Relaxed structures: Fm-3m PbSe(110) on Imma BaPbO3(121)

2 cells of PbSe(110) on 1 of BaPbO3(121), with [001] along [1-11]; the film is strained by −0.9% and −2.0% in the plane and +1.3% along its normal. The learned potential PET-MAD placed the film on the substrate, for up to three pairs of terminations. DFT then relaxed up to 6 Å on each side of the interface, with the rest of the substrate held and the rest of the film rigid, and the same atoms of each slab alone.

The interface (16 Ba, 48 O, 38 Pb and 22 Se atoms), relaxed in r2SCAN+rVV10:
124
Lattice="6.0424 0 0 -0.0824 8.5829 0 0 0 60.48" pbc="T T F"
O 4.988 4.106 6.599
O 1.25 8.463 6.624
Ba 0.142 6.202 7.631
Ba 0.107 1.928 7.678
O 2.891 6.211 7.709
Pb 3.318 4.101 7.773
Pb 2.936 8.374 7.775
O 3.38 1.92 7.932
O 1.443 4.022 8.828
O 4.807 8.169 8.843
O 4.428 4.341 9.584
O 1.855 8.425 9.619
O 5.972 1.967 10.469
Pb 0.141 4.105 10.735
Pb 0.057 8.414 10.732
Ba 3.18 1.961 10.752
Ba 3.106 6.284 10.777
O 0.306 6.261 10.875
O 4.379 8.423 12.035
O 1.823 3.846 12.055
O 1.453 0.129 12.457
O 4.858 4.135 12.477
O 2.875 6.291 13.546
Ba 0.1 2.021 13.78
Pb 3.115 4.148 13.766
Ba 0.087 6.274 13.753
Pb 3.074 8.439 13.766
O 3.354 2.004 13.987
O 1.372 4.16 15.056
O 4.776 8.166 15.076
O 4.406 4.449 15.478
O 1.768 8.456 15.498
O 5.911 2.029 16.567
Ba 3.122 2.011 16.774
Pb 0.067 4.176 16.787
Ba 3.054 6.341 16.801
Pb 0.025 8.468 16.787
O 0.265 6.324 17.008
O 1.769 3.903 18.097
O 4.325 8.48 18.077
O 1.399 0.187 18.499
O 4.804 4.193 18.519
O 2.821 6.349 19.587
Ba 0.046 2.079 19.822
Pb 3.061 4.205 19.808
Ba 0.033 6.332 19.795
Pb 3.02 8.497 19.808
O 3.3 2.062 20.029
O 1.318 4.217 21.098
O 4.722 8.224 21.118
O 4.352 4.507 21.52
O 1.714 8.513 21.54
O 5.857 2.086 22.609
Ba 3.068 2.069 22.816
Pb 0.013 4.234 22.829
Ba 3 6.399 22.843
Pb -0.029 8.525 22.829
O 0.211 6.382 23.05
O 1.715 3.961 24.139
O 4.271 8.538 24.119
O 1.345 0.244 24.541
O 4.75 4.25 24.561
O 2.726 6.394 25.692
Ba -0.015 2.104 25.786
Pb 3.012 4.271 25.819
Ba -0.029 6.42 25.791
Pb 2.958 8.553 25.848
O 3.254 2.129 26.044
O 1.327 4.213 27.216
O 4.57 8.171 27.284
O 1.66 0.011 27.54
O 4.228 4.633 27.639
O 5.535 2.166 28.493
Ba 2.899 2.208 28.686
Pb 5.968 4.168 28.812
Ba 2.916 6.566 28.779
Pb 5.883 8.569 28.996
O 0.239 6.152 29.399
O 3.418 0.156 30.274
O 1.101 3.594 30.57
Se 3.802 1.093 31.766
Pb 0.742 5.58 31.786
Pb 0.848 1.71 31.894
Se 3.851 5.454 31.95
Pb 3.763 7.62 33.977
Se 0.751 3.418 34.133
Pb 3.741 3.511 34.109
Se 0.728 7.74 34.194
Se 3.756 5.441 36.246
Pb 0.771 1.224 36.299
Pb 0.724 5.65 36.298
Se 3.794 1.193 36.375
Se 0.746 3.363 38.513
Pb 3.768 3.363 38.513
Se 0.705 7.655 38.513
Pb 3.726 7.655 38.513
Pb 0.767 1.218 40.715
Se 3.788 1.218 40.715
Pb 0.726 5.509 40.715
Se 3.747 5.509 40.715
Se 0.746 3.363 42.916
Pb 3.768 3.363 42.916
Se 0.705 7.655 42.916
Pb 3.726 7.655 42.916
Pb 0.767 1.218 45.117
Se 3.788 1.218 45.117
Pb 0.726 5.509 45.117
Se 3.747 5.509 45.117
Se 0.746 3.363 47.318
Pb 3.768 3.363 47.318
Se 0.705 7.655 47.318
Pb 3.726 7.655 47.318
Pb 0.764 1.22 49.413
Se 3.796 1.218 49.418
Pb 0.723 5.511 49.413
Se 3.755 5.51 49.418
Se 0.743 3.368 51.838
Se 0.702 7.659 51.838
Pb 3.765 3.366 51.872
Pb 3.724 7.658 51.872
Pb 0.77 1.224 53.779
Se 3.781 1.222 53.828
Pb 0.729 5.516 53.779
Se 3.74 5.514 53.828

The strained slab of Fm-3m PbSe(110) alone (22 Pb and 22 Se atoms), relaxed in r2SCAN+rVV10:
44
Lattice="6.0424 0 0 -0.0824 8.5829 0 0 0 35.84" pbc="T T F"
Se 3.742 1.201 6.996
Se 3.771 5.489 6.995
Pb 0.883 1.198 7.071
Pb 0.584 5.492 7.07
Se 0.733 3.344 9.008
Pb 3.755 3.345 8.972
Se 0.693 7.636 9.013
Pb 3.715 7.637 8.969
Pb 0.72 1.198 11.421
Se 3.8 1.197 11.387
Pb 0.751 5.488 11.421
Se 3.712 5.49 11.387
Se 0.734 3.343 13.513
Pb 3.756 3.343 13.513
Se 0.693 7.634 13.513
Pb 3.714 7.634 13.513
Pb 0.755 1.197 15.714
Se 3.776 1.197 15.714
Pb 0.714 5.489 15.714
Se 3.735 5.489 15.714
Se 0.734 3.343 17.915
Pb 3.756 3.343 17.915
Se 0.693 7.634 17.915
Pb 3.714 7.634 17.915
Pb 0.755 1.197 20.116
Se 3.776 1.197 20.116
Pb 0.714 5.489 20.116
Se 3.735 5.489 20.116
Se 0.734 3.343 22.317
Pb 3.756 3.343 22.317
Se 0.693 7.634 22.317
Pb 3.714 7.634 22.317
Pb 0.752 1.2 24.412
Se 3.784 1.198 24.417
Pb 0.711 5.491 24.412
Se 3.743 5.489 24.417
Se 0.731 3.347 26.838
Se 0.69 7.638 26.838
Pb 3.753 3.345 26.871
Pb 3.712 7.637 26.871
Pb 0.758 1.204 28.779
Se 3.769 1.202 28.827
Pb 0.717 5.495 28.779
Se 3.728 5.493 28.827
